Relaxed structures: amorphous In67Zn28Sn5 oxide

A learned potential made each cell by melting and quenching, and DFT then relaxed it at 0 K.

A cell of the glass, with its volume free (In28O58Sn2Zn12), relaxed in r2SCAN+rVV10:
100
Lattice="10.8918 0 0 0 10.8918 0 0 0 10.8918" pbc="T T T"
In 10.395 1.898 0.001
O 8.936 3.457 0.088
O 0.931 3.326 0.32
O 0.573 0.126 0.383
O 1.185 8.322 0.552
O 4.106 7.143 0.987
O 8.683 0.935 1.092
In 7.223 2.618 1.134
O 6.215 4.622 1.125
O 6.398 9.035 1.149
In 2.436 0.47 1.247
O 3.49 4.138 1.172
O 5.468 1.223 1.339
Zn 9.25 4.986 1.279
In 10.338 9.497 1.351
O 0.199 5.752 1.642
O 9.142 7.947 2.023
In 1.55 4.201 2.161
Sn 4.601 5.59 2.164
Zn 7.29 7.723 2.243
In 2.564 7.972 2.192
In 5.654 10.367 2.495
O 3.334 9.935 2.584
O 2.518 1.964 2.739
In 4.54 2.463 2.835
O 2.679 5.927 3.029
Zn 8.93 0.58 3.134
O 8.736 5.102 3.132
O 6.754 2.79 3.184
O 6.1 6.605 3.248
O 10.628 10.571 3.184
O 0.178 3.121 3.29
In 10.162 6.712 3.418
O 0.981 8.02 3.569
O 7.333 10.553 3.699
O 4.629 4.318 3.768
O 4.825 0.733 4.132
In 6.762 4.707 4.311
In 1.296 1.842 4.473
O 3.702 8.041 4.555
O 8.814 1.776 4.742
In 9.708 3.803 4.689
In 3.478 10.117 4.728
In 6.72 1.344 4.931
In 2.149 6.646 4.997
In 0.131 9.438 4.966
O 9.535 7.88 5.105
O 0.269 5.515 5.164
Zn 5.45 7.539 5.222
O 1.619 0.022 5.386
Zn 4.195 4.17 5.803
O 8.252 4.686 5.79
O 2.695 2.703 5.853
O 5.822 3.059 5.882
O 5.649 5.804 5.981
O 6.308 9.072 6.009
Zn 8.141 8.818 6.068
O 10.857 2.547 6.152
O 1.228 8.032 6.367
O 2.819 5.411 6.627
O 9.754 10.094 6.691
In 9.333 1.271 6.779
O 3.839 10.204 6.768
In 10.353 6.785 6.887
In 1.224 4.007 7.041
O 7.261 0.953 7.057
Zn 7.235 5.762 7.061
In 2.723 1.109 7.4
Zn 2.642 8.82 7.402
Zn 5.73 10.328 7.385
O 8.336 7.311 7.494
In 6.227 2.681 7.882
O 10.499 4.974 7.972
O 4.657 1.354 8.153
Zn 3.374 6.063 8.419
O 1.818 2.68 8.524
O 7.303 4.401 8.535
O 1.704 10.329 8.487
In 10.595 9.93 8.672
O 10.73 7.812 8.847
O 3.534 7.922 8.919
O 9.633 1.024 8.985
O 4.359 4.344 9.067
Zn 9.166 4.438 9.223
O 6.203 10.047 9.323
In 8.418 7.662 9.536
O 1.987 5.452 9.677
O 6.452 7.034 9.78
In 7.884 0.216 10.047
O 6.704 1.991 9.965
In 6.022 5.061 10.046
Zn 2.237 9.139 9.991
In 4.886 0.793 10.148
Sn 2.667 3.594 10.142
O 9.158 9.463 10.288
In 5.098 8.447 10.445
O 9.25 6.031 10.473
In 0.445 6.51 10.493
O 3.188 1.77 10.711
O 3.723 10.034 10.853

A cell of the glass, with its volume free (In28O58Sn2Zn12), relaxed in r2SCAN+rVV10:
100
Lattice="10.8401 0 0 0 10.8401 0 0 0 10.8401" pbc="T T T"
O 5.738 0.058 0.203
O 10.435 8.135 0.331
O 2.489 7.234 0.425
O 8.539 0.155 0.502
O 3.016 4.245 0.535
Zn 10.14 6.301 0.475
Zn 10.382 0.788 0.689
O 5.184 8.527 0.745
O 3.049 1.08 0.787
Zn 7.653 4.395 0.751
Zn 3.955 10.07 0.924
O 0.48 4.917 1.039
Zn 5.44 6.67 0.966
In 4.315 2.626 1.15
In 6.993 9.549 1.334
O 0.832 10.178 1.518
O 0.685 2.23 1.563
O 8.784 3.205 1.855
O 6.044 3.376 1.875
In 2.316 5.834 1.997
O 7.014 5.901 1.956
In 10.777 8.514 2.494
O 8.417 8.624 2.547
In 1.961 0.74 2.629
O 4.286 6.346 2.626
In 10.531 3.845 2.696
O 3.445 9.96 2.758
O 6.704 0.223 2.899
O 10.116 6.413 2.92
In 7.472 2.172 3.033
Zn 8.229 6.761 3.207
O 3.852 1.944 3.355
In 5.728 4.978 3.376
O 1.707 7.44 3.406
O 1.573 4.523 3.538
In 3.661 8.149 3.947
In 8.312 10.061 4.036
In 4.892 0.053 4.092
O 10.439 9.793 4.126
O 5.668 8.851 4.261
O 1.2 1.65 4.448
Zn 2.758 3.268 4.387
O 8.667 1.238 4.506
O 6.847 3.529 4.522
O 9.817 4.116 4.748
In 0.536 6.074 4.682
O 4.377 4.615 4.97
O 7.578 6.204 4.985
O 3.333 10.064 5.352
In 10.257 2.127 5.52
Zn 2.359 0.78 5.805
O 5.914 0.975 5.757
In 5.233 2.883 5.928
Sn 8.072 4.448 5.893
O 10.379 7.501 5.944
O 3.727 7.458 5.994
O 7.94 9.428 5.98
In 10.663 9.531 6.148
Zn 5.966 8.789 6.158
O 3.174 2.504 6.284
Zn 8.37 7.486 6.427
O 1.324 5.503 6.484
In 4.915 5.937 6.646
In 7.725 0.646 6.773
O 9.848 0.413 6.933
O 8.407 2.708 6.944
O 6.249 4.315 7.126
O 1.471 10.437 7.179
O 0.245 2.864 7.275
In 3.061 9.027 7.296
O 6.532 7.196 7.375
In 2.072 3.849 7.516
O 9.019 5.374 7.48
O 5.022 9.578 7.637
In 0.134 6.549 7.872
O 3.81 4.925 8.174
O 9.352 7.893 8.345
In 0.455 1.106 8.412
O 1.848 7.732 8.583
O 7.507 10.819 8.731
In 9.23 3.696 8.757
Zn 5.555 4.066 9.149
In 7.541 6.623 9.14
O 2.117 2.293 9.182
O 1.099 4.956 9.233
In 5.611 9.355 9.531
Zn 3.53 1.037 9.662
In 2.981 6.076 9.664
In 9.095 9.503 9.702
O 3.3 9.916 9.743
O 7.436 3.347 9.833
O 0.094 10.474 9.779
O 4.992 2.336 9.862
O 10.347 2.432 9.976
O 5.612 5.887 10.004
In 7.059 1.395 10.222
O 8.833 5.431 10.261
O 7.4 8.422 10.268
In 1.469 8.975 10.464
Sn 1.205 3.394 10.708

A cell of the glass, with its volume free (In28O58Sn2Zn12), relaxed in r2SCAN+rVV10:
100
Lattice="10.854 0 0 0 10.854 0 0 0 10.854" pbc="T T T"
In 0.056 4.019 0.251
Zn 2.502 6.739 0.511
Sn 8.056 10.579 0.543
O 10.084 0.191 0.675
Zn 5.439 7.223 0.712
In 4.51 4.187 0.846
In 8.756 6.91 0.761
O 9.004 4.681 0.971
Zn 2.138 1.829 1.064
In 4.508 10.817 1.121
In 0.754 9.652 1.193
O 4.016 6.148 1.536
In 7.532 3.192 1.632
O 0.424 2.711 1.75
O 2.404 0.1 1.925
O 6.999 6.82 1.88
O 1.823 7.969 1.894
O 4.983 8.84 1.917
O 10.01 7.982 1.972
O 3.056 3.217 2.059
O 5.51 1.156 2.518
O 7.85 10.108 2.514
Zn 10.241 1.307 2.631
O 5.808 4.007 2.65
Zn 6.642 8.514 2.891
O 8.534 2.214 3.139
In 0.47 6.772 3.054
O 0.06 10.316 3.131
In 3.564 7.818 3.16
Zn 1.41 3.529 3.349
Zn 6.44 5.679 3.438
In 4.416 2.639 3.653
In 7.024 0.717 3.936
O 0.022 4.872 3.864
In 9.366 9.206 3.962
In 1.847 0.015 4.2
Zn 9.292 3.787 4.305
O 5.091 6.858 4.322
O 0.488 1.863 4.355
O 2.205 6.608 4.403
O 2.905 3.938 4.578
O 7.587 8.111 4.55
O 3.118 9.265 4.582
O 7.725 4.953 4.746
O 10.303 7.512 4.791
O 3.288 1.319 5.044
O 5.951 2.113 5.092
O 8.731 0.075 5.159
Zn 3.833 5.578 5.234
O 6.045 10.2 5.409
In 0.751 6.082 5.845
In 8.548 6.668 5.832
Sn 10.277 1.203 6.008
In 5.754 8.121 5.958
O 0.597 10.374 5.996
O 9.039 2.856 6.069
In 6.87 3.56 6.234
In 2.498 2.944 6.342
Zn 2.678 8.554 6.308
O 4.826 4.401 6.425
In 4.723 0.649 6.467
O 9.9 5.513 6.871
In 7.635 10.49 7.034
O 6.855 6.606 7.083
O 4.083 7.237 7.096
O 0.705 2.193 7.228
O 1.735 4.769 7.203
O 8.851 8.592 7.224
O 1.206 7.647 7.266
O 3.445 10.024 7.42
Zn 10.407 3.791 7.459
O 6.396 1.214 7.704
In 10.756 9.259 7.655
O 9.443 0.44 7.843
O 3.52 1.921 7.862
O 6.199 9.181 7.903
In 5.239 5.544 8.14
O 6.754 3.912 8.274
In 2.041 6.16 8.694
In 7.575 7.829 8.797
In 2.426 0.357 8.861
In 4.379 8.739 8.951
O 9.926 3.347 9.338
Zn 3.126 3.073 9.383
O 0.649 10.219 9.37
O 3.727 4.87 9.544
In 10.313 1.234 9.608
O 8.777 6.348 9.622
In 6.155 1.866 9.667
In 8.142 4.426 9.677
O 5.71 7.104 9.688
O 2.746 7.725 9.758
O 1.503 2.044 10.053
O 3.607 10.234 10.222
O 1.059 5.671 10.579
O 8.357 8.813 10.55
O 4.334 2.183 10.708
O 6.219 10.754 10.672
O 8.136 1.724 10.771
O 6.451 3.859 10.837

A cell of the glass, with its volume free (In28O58Sn2Zn12), relaxed in r2SCAN+rVV10:
100
Lattice="11.0177 0 0 0 11.0177 0 0 0 11.0177" pbc="T T T"
O 5.081 7.046 0.068
O 7.428 5.051 0.275
In 6.048 8.916 0.283
In 8.699 6.712 0.49
Zn 3.074 6.851 0.538
In 0.023 1.322 0.6
O 1.646 10.897 0.586
O 5.207 3.305 0.721
In 3.179 3.086 1.145
In 5.597 5.336 1.198
O 7.801 8.384 1.26
O 9.753 2.848 1.422
O 2.265 8.399 1.448
In 6.33 1.618 1.484
O 3.464 5.217 1.514
Sn 3.374 10.115 1.555
In 9.113 9.929 1.744
O 4.164 1.116 1.799
O 5.185 9.454 2.116
In 10.563 4.621 2.226
O 1.048 5.947 2.329
O 7.544 0.149 2.44
O 10.583 0.432 2.611
O 8.89 5.812 2.625
Zn 0.831 7.808 2.639
O 7.177 2.677 3.115
O 2.396 3.145 3.149
O 10.207 8.759 3.084
O 5.913 5.516 3.193
In 9.172 1.833 3.284
Zn 7.552 4.574 3.437
O 2.619 10.393 3.363
In 2.607 5.258 3.544
Zn 6.384 9.767 3.668
In 3.263 1.279 3.833
Zn 8.97 7.375 3.821
O 10.318 3.52 4.047
In 0.636 10.361 4.132
O 7.354 8.192 4.304
O 1.339 8.266 4.502
In 5.775 6.883 4.705
O 3.756 6.159 5.02
O 1.553 1.033 5.085
O 4.701 1.697 5.141
O 4.824 8.756 5.07
In 6.765 1.864 5.213
O 1.195 5.156 5.235
Zn 3.082 8.144 5.184
O 8.85 1.349 5.268
In 1.139 3.006 5.31
O 7.577 4 5.382
O 6.744 10.739 5.454
O 9.572 6.558 5.619
In 9.623 4.43 5.913
O 10.767 9.897 6.04
In 0.236 7.761 6.215
In 8.742 10.545 6.246
O 2.93 3.442 6.605
O 6.465 6.271 6.612
In 2.584 5.459 6.822
In 5.787 9.377 6.805
O 10.774 3.059 6.86
O 2.246 7.565 7.002
In 3.993 1.75 7.163
Sn 6.687 4.362 7.219
O 6.177 2.44 7.268
O 7.828 8.966 7.317
In 8.353 6.932 7.432
O 4.339 10.676 7.674
Zn 0.43 10.959 7.667
O 8.547 4.792 7.911
O 1.759 1.367 8.065
O 10.297 7.625 8.1
O 9.489 10.939 8.226
O 5.025 8.079 8.305
O 1.335 5.051 8.529
In 3.117 8.671 8.642
In 0.746 3.093 8.685
O 5.568 4.76 8.846
O 1.486 9.914 9.018
Zn 5.434 0.036 9.31
Zn 5.884 6.646 9.267
O 4.37 1.707 9.374
In 8.965 9.168 9.366
In 0.285 6.492 9.591
O 7.797 7.322 9.554
Zn 8.594 0.902 9.675
In 2.601 0.616 9.836
O 10.144 2.321 9.781
Zn 5.665 3.095 9.813
O 2.101 7.41 10.013
O 7.027 10.264 9.97
O 7.305 2.106 10.528
In 8.808 3.693 10.593
O 4.083 10.01 10.58
O 1.723 2.494 10.817
O 10.316 8.109 10.802
Zn 1.001 9.096 10.853
O 10.235 5.267 10.975
O 9.688 10.805 10.968

A cell of the glass, with its volume free (In28O57Sn2Zn11), relaxed in r2SCAN+rVV10:
98
Lattice="10.9268 0 0 0 10.9268 0 0 0 10.9268" pbc="T T T"
O 10.886 1.994 0.012
Zn 6.845 6.06 0.042
O 9.032 6.077 0.039
O 6.859 4.146 0.344
In 4.832 3.589 0.448
O 2.031 10.399 0.396
O 9.791 9.562 0.478
O 7.972 0.958 0.862
In 4.144 9.715 0.872
O 9.383 3.827 1.422
Zn 7.592 2.841 1.53
O 6.068 9.687 1.607
O 5.441 1.943 1.693
O 2.041 2.57 1.814
O 1.637 5.666 1.94
O 6.756 6.557 1.897
In 8.76 5.741 2.118
In 10.85 2.606 2.157
Zn 1.732 7.619 2.158
O 4.229 4.555 2.315
O 3.655 8.031 2.282
Zn 9.783 9.543 2.427
Zn 1.438 10.681 2.42
In 6.796 0.42 2.634
Zn 7.115 8.42 2.6
O 10.644 0.656 2.726
O 3.331 10.845 2.66
In 4.932 6.37 2.941
O 8.991 7.7 2.884
O 0.677 8.965 3.008
Sn 2.433 4.129 3.058
Zn 4.19 1.614 3.231
O 7.895 2.162 3.388
O 8.308 10.181 3.564
O 0.614 3.768 3.835
In 4.172 9.464 4.035
O 8.971 5.227 4.105
O 5.749 8.049 4.11
O 5.425 0.311 4.311
O 3.437 2.97 4.383
In 9.381 0.822 4.537
O 6.09 5.189 4.563
In 7.536 3.729 4.711
In 8.878 7.327 4.941
Zn 0.795 9.388 4.965
O 3.753 6.026 5.238
O 2.624 8.873 5.237
O 0.364 0.34 5.383
In 10.576 4.48 5.531
O 9.257 2.842 5.609
In 4.518 4.07 5.811
In 5.724 6.916 5.883
O 10.136 8.696 5.891
Zn 6.21 0.849 6.016
O 6.297 2.849 6.233
O 8.169 0.471 6.342
O 1.116 5.661 6.48
O 9.443 6.001 6.519
O 7.5 7.91 6.505
In 2.664 7.264 6.601
In 0.966 0.763 7.241
Zn 10.85 7.276 7.248
O 4.889 0.286 7.335
O 3.332 3.079 7.311
O 4.612 7.993 7.336
O 0.29 2.782 7.437
O 5.735 5.36 7.438
In 8.768 9.628 7.421
In 9.142 2.065 7.54
O 1.363 8.538 7.767
In 1.704 4.249 8.039
Zn 6.653 3.726 8.064
In 8.029 6.421 8.066
O 10.179 0.1 8.352
O 8.433 4.393 8.467
O 2.714 6.05 8.549
Sn 4.053 1.643 8.574
O 9.491 7.911 8.596
In 5.366 9.533 8.586
O 2.292 0.504 8.764
O 7.308 10.213 8.924
In 4.688 6.51 8.995
O 5.722 2.58 9.244
O 6.632 7.162 9.449
O 8.55 2.037 9.492
In 2.031 9.183 9.568
O 0.59 4.676 9.801
O 4.001 8.538 9.961
O 4.744 0.197 10.11
O 3.229 2.859 10.077
In 6.709 0.957 10.161
In 9.566 3.958 10.214
In 9.625 0.422 10.447
In 10.096 7.76 10.549
O 4.234 5.543 10.785
In 2.134 5.729 10.76
In 1.955 1.508 10.876
O 1.226 7.657 10.923
